Relaxed structures from a DFT study of O on N's site in a stack of amorphous ZrO2 between TiN(001) electrodes

They can include metastable forms and reference structures, such as a clean host or a free molecule. Learned potentials proposed many of the starting structures, and made any amorphous part.

A periodic cell (N64O105Ti65Zr52, net moment 0.9 μB), relaxed in r2SCAN:
286
Lattice="10.79 0 0 0 10.79 0 -0.0182 1.309 27.4217" pbc="T T T"
N 3.298 1.683 0.015
Ti 9.584 2.939 0.028
Ti 2.823 3.743 0.043
Ti 7 4.628 0.028
Ti 4.533 6.237 0.045
Ti 3.707 10.443 0.049
N 5.78 0.025 0.092
Ti 7.804 0.385 0.077
Ti 1.302 1.263 0.077
Ti 5.293 2.072 0.064
N 0.802 3.337 0.055
Ti 0.4 5.394 0.065
N 2.449 5.823 0.09
N 6.605 6.648 0.058
Ti 8.651 7.048 0.064
Ti 2.06 7.939 0.106
Ti 6.157 8.702 0.107
Ti 10.401 9.56 0.083
N 1.636 9.991 0.123
N 7.856 0.43 2.136
Ti 9.93 0.86 2.071
Ti 3.298 1.687 2.144
N 5.358 2.1 2.135
Ti 7.425 2.489 2.075
N 9.512 2.92 2.105
N 2.867 3.757 2.135
Ti 4.929 4.182 2.116
N 7.018 4.577 2.089
Ti 9.099 4.973 2.067
N 0.385 5.412 2.141
Ti 2.457 5.821 2.105
N 4.522 6.241 2.141
N 8.684 7.063 2.118
Ti 10.787 7.483 2.142
Ti 4.102 8.312 2.147
Ti 8.268 9.159 2.099
N 10.346 9.562 2.147
N 1.219 1.268 2.155
Ti 0.801 3.352 2.165
Ti 6.594 6.644 2.154
N 2.045 7.899 2.173
N 6.189 8.73 2.157
Ti 1.619 9.975 2.19
N 3.704 10.4 2.157
Ti 5.79 10.817 2.168
Ti 7.87 0.431 4.248
N 7.442 2.499 4.216
Ti 9.51 2.91 4.243
N 4.944 4.173 4.238
Ti 7.043 4.572 4.214
N 9.089 4.991 4.232
Ti 0.276 5.395 4.236
N 6.612 6.659 4.242
Ti 8.663 7.072 4.229
N 8.268 9.151 4.246
N 9.922 0.844 4.256
Ti 1.196 1.244 4.268
N 3.291 1.676 4.272
Ti 5.374 2.1 4.255
N 0.795 3.342 4.267
Ti 2.887 3.666 4.261
O 2.459 5.838 4.26
Ti 4.616 6.258 4.253
N 10.758 7.481 4.252
Ti 2.036 7.993 4.254
N 4.113 8.319 4.267
Ti 6.191 8.744 4.252
Ti 10.328 9.561 4.261
N 1.625 9.985 4.283
Ti 3.709 10.416 4.291
N 5.787 10.81 4.268
Ti 7.436 2.492 6.342
N 2.865 3.772 6.346
N 7.019 4.58 6.334
Ti 6.606 6.675 6.33
Ti 10.766 7.489 6.349
N 7.86 0.425 6.381
Ti 9.925 0.849 6.436
N 1.206 1.266 6.368
Ti 3.279 1.683 6.416
N 5.365 2.094 6.371
N 9.51 2.923 6.368
Ti 0.8 3.37 6.374
Ti 4.934 4.181 6.371
Ti 9.09 4.995 6.39
N 0.377 5.419 6.362
Ti 2.438 5.84 6.421
N 4.525 6.248 6.359
N 8.684 7.07 6.36
N 2.047 7.902 6.404
Ti 4.127 8.305 6.383
N 6.195 8.733 6.386
Ti 8.27 9.137 6.373
N 10.344 9.559 6.392
Ti 1.62 9.964 6.386
N 3.706 10.387 6.386
Ti 5.8 10.803 6.376
Ti 1.137 1.257 8.416
Ti 5.446 2.071 8.426
N 7.434 2.489 8.435
Ti 2.862 3.822 8.393
Ti 7.024 4.588 8.421
Ti 0.337 5.473 8.444
N 6.611 6.668 8.397
Ti 8.643 7.077 8.444
Ti 3.721 10.298 8.425
Ti 7.861 0.405 8.46
N 3.278 1.647 8.465
Ti 9.451 2.93 8.462
N 0.803 3.379 8.51
N 4.939 4.181 8.516
N 9.075 5.007 8.548
N 2.451 5.844 8.467
Ti 4.542 6.327 8.45
N 10.763 7.481 8.485
N 4.143 8.321 8.542
Ti 6.229 8.728 8.482
N 8.271 9.12 8.495
Ti 10.363 9.486 8.464
N 1.619 9.985 8.509
N 5.805 10.815 8.542
N 9.906 0.83 8.63
Ti 2.047 7.891 8.557
O 6.94 4.513 10.407
O 9.588 2.975 10.493
O 2.981 3.592 10.454
O 4.602 6.339 10.531
O 8.619 6.968 10.489
Zr 3.14 1.494 10.583
O 1.091 1.581 10.584
O 5.2 2.095 10.591
O 2.256 7.996 10.593
O 6.245 8.824 10.615
O 10.142 9.471 10.621
O 3.972 10.376 10.642
O 7.924 10.954 10.701
Zr 4.952 4.383 10.788
Zr 9.974 0.839 10.944
Zr 0.893 3.835 10.922
Zr 8.833 5.003 10.947
Zr 5.966 11.052 11.295
Zr 4.252 8.246 11.355
Zr 8.212 8.689 11.426
Zr 0.82 8.606 11.877
O 1.879 4.984 12.269
O 10.303 4.327 12.523
O 0.618 10.52 12.562
O 3.152 1.545 12.661
O 10.087 7.66 12.693
O 9.542 1.596 12.781
O 5.229 4.253 12.825
O 7.849 4.811 12.82
O 5.469 9.772 12.819
O 4.726 7.163 13.045
O 7.481 7.477 13.028
O 2.709 8.852 12.991
O 6.181 1.374 13.095
O 8.422 9.875 13.252
Zr 8.835 3.281 13.73
Zr 6.312 5.943 13.754
Zr 2.35 10.814 13.801
Zr 4.583 2.54 13.853
Zr 1.114 4.761 14.032
Zr 9.779 11.075 14.385
O 2.961 3.7 14.474
Zr 8.993 7.803 14.483
Zr 6.484 10.446 14.486
O 1.778 6.584 14.651
Zr 3.554 7.674 14.71
O 0.986 0.953 14.875
O 10.494 3.318 14.916
O 4.077 11.467 14.867
O 8.064 1.387 14.958
O 10.497 9.24 14.972
O 4.826 5.981 15.202
O 7.809 3.937 15.328
O 10.048 6.087 15.335
O 7.444 6.599 15.491
O 5.118 8.918 15.508
O 2.455 9.502 15.528
O 7.768 9.15 15.585
O 5.246 3.1 15.703
Zr 3.749 4.584 16.183
O 1.594 4.46 16.366
O 6.106 11.252 16.468
O 10.061 11.416 16.544
Zr 7.112 2.369 16.622
Zr 0.312 2.435 16.687
O 3.081 6.957 16.737
Zr 0.634 9.906 16.739
Zr 3.983 10.498 16.692
Zr 8.656 5.214 16.773
Zr 0.993 6.422 16.763
Zr 6.628 8.142 17.017
O 10.572 8.02 17.237
O 1.881 1.081 17.398
O 9.204 3.036 17.45
O 6.918 4.306 17.668
O 10.368 5.401 17.976
O 8.024 6.792 18.011
O 5.069 9.244 18.043
O 3.829 3.908 18.051
O 5.34 6.725 18.104
O 2.379 9.357 18.066
O 4.297 0.957 18.242
O 7.649 9.297 18.418
O 7.478 1.559 18.564
O 0.776 3.047 18.643
Zr 3.604 7.671 18.706
O 10.635 9.895 18.734
Zr 2.861 2.375 18.811
O 1.823 6.492 18.776
Zr 9.313 8.258 18.956
Zr 6.104 10.902 19.037
Zr 6.331 5.375 19.262
Zr 9.14 2.489 19.601
Zr 0.703 5.13 19.752
Zr 1.558 10.171 19.772
O 7.852 4.044 20.174
O 5.206 1.607 20.394
O 9.941 6.562 20.376
O 2.422 1.109 20.494
O 10.576 1.072 20.539
O 2.311 3.711 20.466
O 3.931 6.738 20.52
O 3.51 9.435 20.457
O 5.246 4.303 20.595
O 7.209 6.583 20.701
O 6.127 9.96 20.8
O 9.103 9.072 20.898
O 10.272 3.825 20.96
O 1.195 8.718 21.017
O 8.045 1.622 21.209
Zr 3.528 4.931 21.605
O 1.571 6.055 21.557
Zr 6.284 2.801 21.727
Zr 8.665 5.286 21.665
Zr 1.148 2.36 21.818
Zr 4.191 11.222 21.769
Zr 6.943 8.401 21.887
Zr 3.132 8.048 22.039
Zr 9.317 10.927 21.972
Zr 10.521 7.748 22.113
O 5.29 7.906 22.622
O 5.505 1.434 22.931
O 2.774 1.597 22.864
O 8.382 7.111 22.897
O 7.571 4.03 22.965
O 10.424 1.686 23.091
O 1.866 3.901 23.063
O 4.596 3.993 23.08
O 10.263 5.684 23.147
O 10.438 9.623 23.113
O 3.579 9.754 23.128
O 7.772 10.064 23.089
O 3.446 6.266 23.246
O 1.423 7.802 23.426
Zr 1.474 5.743 23.896
Zr 3.316 2.758 24.531
Zr 9.058 6.385 24.822
Zr 4.769 5.729 24.858
Zr 0.243 8.886 24.961
Zr 10.25 2.138 25.131
Zr 7.275 3.61 25.1
Zr 4.07 9.711 25.124
Zr 7.989 10.338 25.111
O 8.015 1.678 25.193
O 6.949 5.744 25.191
O 9.358 4.147 25.277
O 2.892 4.916 25.329
O 1.37 2.569 25.387
O 5.239 3.53 25.408
O 0.294 6.697 25.428
O 4.463 7.606 25.43
O 8.852 8.416 25.363
O 6.089 10 25.45
O 10.191 10.847 25.426
O 3.741 11.747 25.423
O 2.096 9.332 25.531
N 9.944 2.154 27.35
N 7.399 3.78 27.313
N 4.908 5.503 27.322
N 9.055 6.29 27.287
N 10.77 8.803 27.385
N 4.093 9.646 27.416
N 8.225 10.439 27.387
